Relaxed structures: Cmcm VB(010) on Fm-3m Cu(111)

3 cells of VB(010) on 5 of Cu(111), with [101] along [1-21]; the film is strained by +3.7% and −1.0% in the plane and −0.2% along its normal. The learned potential PET-MAD placed the film on the substrate, for up to three pairs of terminations. DFT then relaxed up to 6 Å on each side of the interface, with the rest of the substrate held and the rest of the film rigid, and the same atoms of each slab alone.

The interface (18 B, 30 Cu and 18 V atoms), relaxed in r2SCAN+rVV10:
66
Lattice="0 4.3716 0 -6.3098 -2.1858 0 0 0 35.84" pbc="T T F"
Cu -5.047 -1.462 6.698
Cu -3.785 0.724 6.698
Cu -1.261 0.724 6.698
Cu -2.523 2.909 6.698
Cu 0.001 2.909 6.698
Cu -3.786 -0.734 8.726
Cu -5.048 1.452 8.726
Cu -2.524 1.452 8.726
Cu 0 1.452 8.726
Cu -1.262 3.638 8.726
Cu -6.305 -2.184 10.758
Cu -5.043 0.002 10.758
Cu -2.519 0.002 10.758
Cu -3.781 2.188 10.758
Cu -1.257 2.188 10.758
Cu -5.048 -1.452 12.799
Cu -6.309 0.736 12.793
Cu -3.783 0.732 12.81
Cu -1.263 0.733 12.805
Cu -2.526 2.919 12.814
Cu -6.308 -0.697 14.835
Cu -5.034 1.47 14.844
Cu -3.801 -0.734 14.864
Cu -2.51 1.463 14.864
Cu -1.248 3.646 14.852
Cu -6.266 -2.125 16.861
Cu -2.551 -0.034 16.864
Cu -5.105 0.051 16.936
Cu -3.724 2.164 16.946
Cu -1.258 2.197 16.971
B -4.427 1.108 18.609
B -0.213 1.168 18.579
B -2.332 3.224 18.576
V -4.428 -1.08 19.168
V -2.328 1.101 19.17
V -0.217 3.295 19.165
V -4.427 1.105 20.805
V -0.221 1.102 20.792
V -2.324 3.293 20.792
B -4.427 -1.081 21.455
B -2.324 1.103 21.454
B -0.221 3.292 21.453
B -5.479 0.01 22.481
B -1.272 0.011 22.481
B -3.375 2.199 22.481
V -1.272 2.197 23.149
V -3.374 0.012 23.153
V -5.48 2.196 23.153
V -5.479 0.011 24.782
V -1.272 0.011 24.782
V -3.376 2.197 24.782
B -3.375 0.011 25.45
B -5.478 2.197 25.45
B -1.272 2.197 25.45
B -4.426 1.103 26.483
B -0.219 1.103 26.483
B -2.323 3.289 26.483
V -4.426 -1.083 27.095
V -2.322 1.102 27.095
V -0.219 3.288 27.095
V -4.425 1.104 28.86
V -0.219 1.104 28.86
V -2.322 3.29 28.86
B -4.424 -1.083 29.193
B -2.321 1.103 29.193
B -0.217 3.288 29.193

The strained slab of Cmcm VB(010) alone (18 B and 18 V atoms), relaxed in r2SCAN+rVV10:
36
Lattice="0 4.3716 0 -6.3098 -2.1858 0 0 0 24" pbc="T T F"
B -4.425 1.097 6.695
B -0.219 1.096 6.695
B -2.322 3.282 6.695
V -4.426 -1.089 7.121
V -2.322 1.097 7.121
V -0.219 3.283 7.121
V -4.426 1.096 8.863
V -0.22 1.096 8.863
V -2.323 3.282 8.863
B -4.426 -1.09 9.474
B -2.323 1.096 9.474
B -0.22 3.282 9.474
B -5.478 0.003 10.517
B -1.271 0.003 10.517
B -3.375 2.189 10.517
V -3.375 0.003 11.184
V -5.478 2.189 11.184
V -1.271 2.189 11.184
V -5.478 0.004 12.818
V -1.272 0.004 12.818
V -3.375 2.189 12.818
B -3.374 0.004 13.485
B -5.478 2.189 13.485
B -1.271 2.189 13.485
B -4.425 1.095 14.519
B -0.219 1.095 14.519
B -2.322 3.281 14.519
V -4.425 -1.091 15.131
V -2.322 1.095 15.131
V -0.218 3.281 15.131
V -4.425 1.097 16.896
V -0.218 1.097 16.896
V -2.321 3.283 16.896
B -4.423 -1.091 17.229
B -2.32 1.095 17.229
B -0.217 3.281 17.229

The interface (18 B, 30 Cu and 18 V atoms), relaxed in r2SCAN+rVV10:
66
Lattice="0 4.3716 0 -6.3098 -2.1858 0 0 0 35.84" pbc="T T F"
Cu -5.047 -1.462 6.685
Cu -3.785 0.724 6.685
Cu -1.261 0.724 6.685
Cu -2.523 2.909 6.685
Cu 0.001 2.909 6.685
Cu -3.786 -0.734 8.713
Cu -5.048 1.452 8.713
Cu -2.524 1.452 8.713
Cu 0 1.452 8.713
Cu -1.262 3.638 8.713
Cu -6.305 -2.184 10.745
Cu -5.043 0.002 10.745
Cu -2.519 0.002 10.745
Cu -3.781 2.188 10.745
Cu -1.257 2.188 10.745
Cu -5.073 -1.487 12.83
Cu -6.294 0.7 12.826
Cu -3.81 0.737 12.783
Cu -1.248 0.737 12.78
Cu -2.529 2.946 12.752
Cu -2.524 1.519 14.711
Cu -3.824 -0.718 14.783
Cu -1.228 3.656 14.776
Cu -6.287 -0.773 14.975
Cu -5.073 1.412 14.981
Cu -2.525 0.095 16.617
Cu -3.733 2.263 16.814
Cu -1.313 2.275 16.807
Cu -4.905 0.052 17.33
Cu -0.146 0.069 17.33
V -2.529 0.033 18.985
V -4.618 2.222 19.064
V -0.444 2.242 19.061
B -4.637 0.044 19.685
B -0.423 0.045 19.685
B -2.531 2.228 19.735
B -3.577 -1.039 20.676
B -5.685 1.137 20.68
B -1.485 1.125 20.673
V -5.686 -1.049 21.346
V -3.584 1.138 21.357
V -1.477 3.321 21.358
V -3.582 -1.051 23.006
V -5.686 1.136 23.004
V -1.48 1.137 23.007
B -5.686 -1.05 23.676
B -3.583 1.136 23.676
B -1.48 3.322 23.676
B -2.531 0.044 24.681
B -4.635 2.229 24.681
B -0.428 2.229 24.681
V -4.635 0.043 25.34
V -0.428 0.043 25.34
V -2.531 2.229 25.34
V -2.53 0.042 26.982
V -4.633 2.228 26.982
V -0.427 2.228 26.982
B -4.633 0.042 27.654
B -0.426 0.042 27.654
B -2.529 2.228 27.654
B -3.581 -1.053 28.667
B -5.685 1.133 28.667
B -1.478 1.133 28.667
V -5.684 -1.051 29.212
V -3.581 1.134 29.212
V -1.478 3.32 29.212

The strained slab of Cmcm VB(010) alone (18 B and 18 V atoms), relaxed in r2SCAN+rVV10:
36
Lattice="0 4.3716 0 -6.3098 -2.1858 0 0 0 24" pbc="T T F"
V -2.537 0.039 6.904
V -4.64 2.224 6.905
V -0.434 2.225 6.905
B -4.641 0.039 7.505
B -0.434 0.039 7.505
B -2.537 2.225 7.505
B -3.589 -1.054 8.503
B -5.692 1.132 8.503
B -1.486 1.132 8.503
V -5.692 -1.054 9.171
V -3.589 1.132 9.171
V -1.486 3.317 9.171
V -3.589 -1.054 10.83
V -5.692 1.132 10.83
V -1.486 1.132 10.83
B -5.692 -1.054 11.499
B -3.589 1.132 11.499
B -1.486 3.317 11.499
B -2.537 0.039 12.504
B -4.641 2.225 12.504
B -0.434 2.225 12.504
V -4.641 0.039 13.164
V -0.434 0.039 13.164
V -2.538 2.225 13.164
V -2.536 0.038 14.806
V -4.639 2.223 14.806
V -0.433 2.223 14.806
B -4.639 0.038 15.478
B -0.432 0.038 15.478
B -2.535 2.224 15.478
B -3.587 -1.057 16.491
B -5.691 1.128 16.491
B -1.484 1.129 16.491
V -5.691 -1.056 17.035
V -3.587 1.13 17.035
V -1.484 3.316 17.035
